Relaxed surfaces of Mo2C6Ti5Zn2 (R3m)

Miller indices refer to the conventional cell with roughly a = 3.0 Å, c = 64.1 Å. A slab's termination, or an adsorbate's site, needn't be the most stable one. Unless it was free, the lattice is the bulk crystal's, which may come from another functional.

A (0001) slab (6 C, 2 Mo, 5 Ti and 2 Zn atoms), relaxed in r2SCAN with the first 12 atoms held:
15
Lattice="3.0318 0 0 -1.5159 2.6256 0 0 0 34.0055" pbc="T T F"
Zn 0 0 6.161
Ti 0 1.75 8.275
C 1.516 0.875 9.378
Ti 0 0 10.717
C 0 1.75 11.943
Ti 1.516 0.875 13.197
C 0 0 14.463
Mo 0 1.75 15.73
C 0 0 17.02
Ti 1.516 0.875 18.297
C 0 1.75 19.54
Ti 0 0 20.812
C 1.516 0.875 22.085
Mo 0 1.75 23.258
Zn 0 0 25.352

A (0001) slab with H added as an adsorbate (18 C, 1 H, 6 Mo, 15 Ti and 6 Zn atoms), relaxed in r2SCAN with the first 36 atoms held:
46
Lattice="0 5.2512 0 -4.5477 2.6256 0 0 0 34.0055" pbc="T T F"
Zn 0 0 6.161
Zn -1.516 2.626 6.161
Zn -3.032 5.251 6.161
Ti -3.032 1.75 8.275
Ti 0 1.75 8.275
Ti -1.516 4.376 8.275
C -1.516 0.875 9.378
C -3.032 3.501 9.378
C 0 3.501 9.378
Ti 0 0 10.717
Ti -1.516 2.626 10.717
Ti -3.032 5.251 10.717
C -3.032 1.75 11.943
C 0 1.75 11.943
C -1.516 4.376 11.943
Ti -1.516 0.875 13.197
Ti -3.032 3.501 13.197
Ti 0 3.501 13.197
C 0 0 14.463
C -1.516 2.626 14.463
C -3.032 5.251 14.463
Mo -3.032 1.75 15.73
Mo 0 1.75 15.73
Mo -1.516 4.376 15.73
C 0 0 17.02
C -1.516 2.626 17.02
C -3.032 5.251 17.02
Ti -1.516 0.875 18.297
Ti -3.032 3.501 18.297
Ti 0 3.501 18.297
C -3.032 1.75 19.54
C 0 1.75 19.54
C -1.516 4.376 19.54
Ti 0 0 20.812
Ti -1.516 2.626 20.812
Ti -3.032 5.251 20.812
C -1.504 0.882 22.078
C -3.044 3.508 22.078
C 0 3.487 22.078
Mo -3.032 1.75 23.231
Mo -1.516 4.376 23.231
Mo 0 1.75 23.326
H 0 1.75 25.191
Zn -1.819 2.801 25.359
Zn 0 4.901 25.359
Zn -2.728 5.426 25.359

A (0001) slab with H added as an adsorbate (18 C, 1 H, 6 Mo, 15 Ti and 6 Zn atoms), relaxed in r2SCAN with the first 36 atoms held:
46
Lattice="0 5.2512 0 -4.5477 2.6256 0 0 0 34.0055" pbc="T T F"
Zn 0 0 6.154
Zn -1.516 2.626 6.154
Zn -3.032 5.251 6.154
Mo -3.032 1.75 8.249
Mo 0 1.75 8.249
Mo -1.516 4.376 8.249
C -1.516 0.875 9.422
C -3.032 3.501 9.422
C 0 3.501 9.422
Ti 0 0 10.693
Ti -1.516 2.626 10.693
Ti -3.032 5.251 10.693
C -3.032 1.75 11.966
C 0 1.75 11.966
C -1.516 4.376 11.966
Ti -1.516 0.875 13.209
Ti -3.032 3.501 13.209
Ti 0 3.501 13.209
C 0 0 14.485
C -1.516 2.626 14.485
C -3.032 5.251 14.485
Mo -3.032 1.75 15.775
Mo 0 1.75 15.775
Mo -1.516 4.376 15.775
C 0 0 17.042
C -1.516 2.626 17.042
C -3.032 5.251 17.042
Ti -1.516 0.875 18.308
Ti -3.032 3.501 18.308
Ti 0 3.501 18.308
C -3.032 1.75 19.562
C 0 1.75 19.562
C -1.516 4.376 19.562
Ti 0 0 20.788
Ti -1.516 2.626 20.788
Ti -3.032 5.251 20.788
C -1.516 0.88 22.125
C -3.036 3.498 22.125
C -4.543 6.124 22.125
Ti -1.516 4.376 23.156
Ti -3.032 1.75 23.265
Ti 0 1.75 23.265
Zn -1.516 2.684 25.384
Zn -2.981 5.222 25.384
Zn -0.051 5.222 25.384
H -1.516 4.376 26.283

A (0001) slab (18 C, 6 Mo, 15 Ti and 6 Zn atoms), relaxed in r2SCAN with the first 36 atoms held:
45
Lattice="0 5.2512 0 -4.5477 2.6256 0 0 0 34.0055" pbc="T T F"
Zn 0 0 6.161
Zn -1.516 2.626 6.161
Zn -3.032 5.251 6.161
Ti -3.032 1.75 8.275
Ti 0 1.75 8.275
Ti -1.516 4.376 8.275
C -1.516 0.875 9.378
C -3.032 3.501 9.378
C 0 3.501 9.378
Ti 0 0 10.717
Ti -1.516 2.626 10.717
Ti -3.032 5.251 10.717
C -3.032 1.75 11.943
C 0 1.75 11.943
C -1.516 4.376 11.943
Ti -1.516 0.875 13.197
Ti -3.032 3.501 13.197
Ti 0 3.501 13.197
C 0 0 14.463
C -1.516 2.626 14.463
C -3.032 5.251 14.463
Mo -3.032 1.75 15.73
Mo 0 1.75 15.73
Mo -1.516 4.376 15.73
C 0 0 17.02
C -1.516 2.626 17.02
C -3.032 5.251 17.02
Ti -1.516 0.875 18.297
Ti -3.032 3.501 18.297
Ti 0 3.501 18.297
C -3.032 1.75 19.54
C 0 1.75 19.54
C -1.516 4.376 19.54
Ti 0 0 20.812
Ti -1.516 2.626 20.812
Ti -3.032 5.251 20.812
C -1.516 0.875 22.085
C -3.032 3.501 22.085
C 0 3.501 22.085
Mo -3.032 1.75 23.26
Mo 0 1.75 23.26
Mo -1.516 4.376 23.26
Zn 0 0.003 25.355
Zn -1.514 2.624 25.355
Zn -3.034 5.25 25.355
